Relaxed structures: Ga4GeSb2Te

In Ga4GeSb2Te, one Ga atom in 16 was replaced by Al, Cd or In. All runs used one cell of 32 atoms, in which the atoms and the lattice relaxed.

Al substituting for Ga in Ga4GeSb2Te (I-42m), 1 in 16, relaxed in r2SCAN:
32
Lattice="6.0601 -6.0601 0.0045 -6.0621 -6.0621 0 6.0565 0.0055 -12.0791" pbc="T T T"
Ge 6.052 -12.114 -12.068
Ge 6.07 -6.07 -12.065
Ga 4.671 -10.733 -10.59
Al 7.483 -7.483 -10.615
Ga 1.377 -7.439 -10.602
Ga 4.691 -4.691 -10.593
Sb 6.054 -9.088 -9.051
Sb 3.023 -6.057 -9.057
Sb 9.088 -6.054 -9.051
Sb 6.057 -3.023 -9.057
Ga 4.403 -7.705 -7.513
Ga 1.641 -4.411 -7.514
Ga 7.705 -4.403 -7.513
Ga 4.411 -1.641 -7.514
Ge 3.025 -9.087 -6.035
Te -0.002 -6.06 -6.031
Te 6.054 -6.054 -6.036
Ge 3.025 -3.025 -6.043
Ga 1.647 -7.709 -4.555
Ga -1.656 -4.406 -4.559
Ga 4.403 -4.403 -4.559
Ga 1.645 -1.645 -4.565
Sb -0.012 -9.082 -3.017
Sb -3.039 -6.059 -3.022
Sb 3.02 -6.05 -3.017
Sb -0.003 -3.024 -3.022
Ga 1.362 -10.745 -1.485
Ga -1.386 -7.426 -1.472
Ga 4.683 -7.424 -1.485
Ga 1.364 -4.676 -1.472
Te -3.015 -3.047 -0.015
Te 3.029 -3.029 -0.001

Al substituting for Ga in Ga4GeSb2Te (I-42m), 1 in 16, relaxed in PBEsol:
32
Lattice="6.042 -6.042 0.0049 -6.0435 -6.0435 0 6.0378 0.0057 -12.0284" pbc="T T T"
Ge 6.034 -12.077 -12.016
Ge 6.05 -6.05 -12.016
Al 7.465 -7.465 -10.571
Ga 1.379 -7.423 -10.559
Ga 4.651 -10.694 -10.547
Ga 4.671 -4.671 -10.549
Sb 6.035 -9.062 -9.011
Sb 3.014 -6.039 -9.019
Sb 9.062 -6.035 -9.011
Sb 6.039 -3.014 -9.019
Ga 4.395 -7.676 -7.479
Ga 1.63 -4.404 -7.481
Ga 7.676 -4.395 -7.479
Ga 4.404 -1.63 -7.481
Ge 3.017 -9.06 -6.009
Te -0.002 -6.042 -6.005
Te 6.035 -6.035 -6.01
Ge 3.016 -3.016 -6.018
Ga 1.637 -7.681 -4.536
Ga -1.645 -4.399 -4.541
Ga 4.395 -4.395 -4.541
Ga 1.634 -1.634 -4.549
Sb -0.012 -9.054 -3.003
Sb -3.03 -6.041 -3.01
Sb 3.011 -6.032 -3.003
Sb -0.003 -3.013 -3.01
Ga 1.363 -10.707 -1.477
Ga -1.388 -7.408 -1.465
Ga 4.663 -7.406 -1.477
Ga 1.365 -4.656 -1.465
Te -3.003 -3.041 -0.018
Te 3.02 -3.02 -0.001

Cd substituting for Ga in Ga4GeSb2Te (I-42m), 1 in 16, relaxed in r2SCAN:
32
Lattice="6.0679 -6.0679 0.0078 -6.0408 -6.0408 0 6.0466 -0.0058 -12.2007" pbc="T T T"
Te 3.044 -9.085 -12.186
Ge 0.017 -6.058 -12.192
Ga 4.707 -10.748 -10.688
Cd 7.46 -7.46 -10.734
Ga 1.398 -7.439 -10.705
Ga 4.677 -4.677 -10.737
Sb 3.041 -6.058 -9.158
Sb 6.058 -3.041 -9.158
Sb 6.032 -9.139 -9.05
Sb 9.139 -6.032 -9.05
Ga 4.385 -7.715 -7.571
Ga 1.644 -4.446 -7.573
Ga 7.715 -4.385 -7.571
Ga 4.446 -1.644 -7.573
Te 6.05 -6.05 -6.118
Ge 3.046 -3.046 -6.123
Ge 3.015 -9.056 -6.043
Te 0.034 -6.075 -6.037
Ga 1.643 -1.643 -4.687
Ga -1.646 -4.395 -4.607
Ga 4.409 -4.409 -4.599
Ga 1.657 -7.698 -4.53
Sb -3.052 -6.061 -3.102
Sb 0.021 -2.988 -3.102
Sb 0 -9.086 -3.012
Sb 3.045 -6.04 -3.012
Ga 1.41 -10.752 -1.497
Ga 4.711 -7.451 -1.497
Ga -1.404 -7.401 -1.513
Ga 1.36 -4.637 -1.513
Ge -0.035 -6.006 -0.064
Te -2.959 -3.081 -0.092

Cd substituting for Ga in Ga4GeSb2Te (I-42m), 1 in 16, relaxed in PBEsol:
32
Lattice="6.045 -6.045 0.0061 -6.0173 -6.0173 0 6.025 -0.0078 -12.1514" pbc="T T T"
Te 3.036 -9.053 -12.139
Ge 0.019 -6.036 -12.141
Cd 7.453 -7.453 -10.691
Ga 1.402 -7.419 -10.664
Ga 4.658 -4.658 -10.696
Ga 4.684 -10.701 -10.648
Sb 3.03 -6.034 -9.122
Sb 6.034 -3.03 -9.122
Sb 6.012 -9.097 -9.021
Sb 9.097 -6.012 -9.021
Ga 4.373 -7.68 -7.541
Ga 1.629 -4.435 -7.544
Ga 7.68 -4.373 -7.541
Ga 4.435 -1.629 -7.544
Te 6.027 -6.027 -6.095
Ge 3.036 -3.036 -6.104
Ge 3.004 -9.021 -6.019
Te 0.034 -6.051 -6.012
Ga 1.634 -1.634 -4.675
Ga -1.634 -4.384 -4.591
Ga 4.398 -4.398 -4.585
Ga 1.647 -7.664 -4.511
Sb -3.04 -6.039 -3.09
Sb 0.022 -2.977 -3.09
Sb -0.003 -9.05 -2.999
Sb 3.033 -6.014 -2.999
Ga 1.408 -10.707 -1.493
Ga -1.402 -7.374 -1.501
Ga 4.69 -7.425 -1.493
Ga 1.357 -4.615 -1.501
Te -2.948 -3.069 -0.091
Ge -0.021 -5.996 -0.049

In substituting for Ga in Ga4GeSb2Te (I-42m), 1 in 16, relaxed in r2SCAN:
32
Lattice="6.085 -6.085 0.0094 -6.0862 -6.0862 0 6.0761 0.0101 -12.1251" pbc="T T T"
Te 3.036 -9.123 -12.112
Ge -0.003 -6.083 -12.117
Ga 4.702 -10.788 -10.615
Ga 1.384 -7.47 -10.639
In 7.457 -7.457 -10.644
Ga 4.685 -4.685 -10.648
Sb 3.043 -6.089 -9.099
Sb 6.089 -3.043 -9.099
Sb 6.034 -9.191 -8.998
Sb 9.191 -6.034 -8.998
Ga 4.393 -7.739 -7.515
Ga 1.662 -4.461 -7.522
Ga 7.739 -4.393 -7.515
Ga 4.461 -1.662 -7.522
Te 6.071 -6.071 -6.073
Ge 3.049 -3.049 -6.07
Ge 3.018 -9.104 -6.016
Te 0.015 -6.101 -6.02
Ga -1.663 -4.423 -4.577
Ga 4.423 -4.423 -4.568
Ga 1.647 -1.647 -4.632
Ga 1.648 -7.734 -4.522
Sb -3.073 -6.094 -3.072
Sb 0.008 -3.013 -3.072
Sb -0.015 -9.131 -3.008
Sb 3.045 -6.071 -3.008
Ga 1.374 -10.809 -1.493
Ga -1.432 -7.465 -1.512
Ga 4.722 -7.461 -1.493
Ga 1.378 -4.654 -1.512
Ge -0.075 -6.011 -0.089
Te -2.984 -3.103 -0.082

In substituting for Ga in Ga4GeSb2Te (I-42m), 1 in 16, relaxed in PBEsol:
32
Lattice="6.0669 -6.0669 0.0093 -6.0671 -6.0671 0 6.0576 0.0095 -12.0742" pbc="T T T"
Te 3.028 -9.096 -12.059
Ge -0.002 -6.065 -12.068
Ga 4.683 -10.75 -10.575
Ga 1.385 -7.452 -10.596
In 7.439 -7.439 -10.6
Ga 4.666 -4.666 -10.603
Sb 3.033 -6.071 -9.06
Sb 6.071 -3.033 -9.06
Sb 6.015 -9.164 -8.96
Sb 9.164 -6.015 -8.96
Ga 4.386 -7.71 -7.483
Ga 1.652 -4.454 -7.489
Ga 7.71 -4.386 -7.483
Ga 4.454 -1.652 -7.489
Ge 3.009 -9.076 -5.99
Te 0.014 -6.081 -5.994
Te 6.052 -6.052 -6.048
Ge 3.041 -3.041 -6.046
Ga -1.652 -4.415 -4.56
Ga 4.416 -4.416 -4.551
Ga 1.636 -1.636 -4.617
Ga 1.638 -7.705 -4.503
Sb -3.063 -6.076 -3.059
Sb 0.009 -3.004 -3.059
Sb -0.015 -9.103 -2.994
Sb 3.036 -6.052 -2.994
Ga 1.377 -10.77 -1.487
Ga -1.434 -7.449 -1.502
Ga 4.703 -7.444 -1.487
Ga 1.382 -4.633 -1.502
Ge -0.074 -5.993 -0.088
Te -2.975 -3.092 -0.082
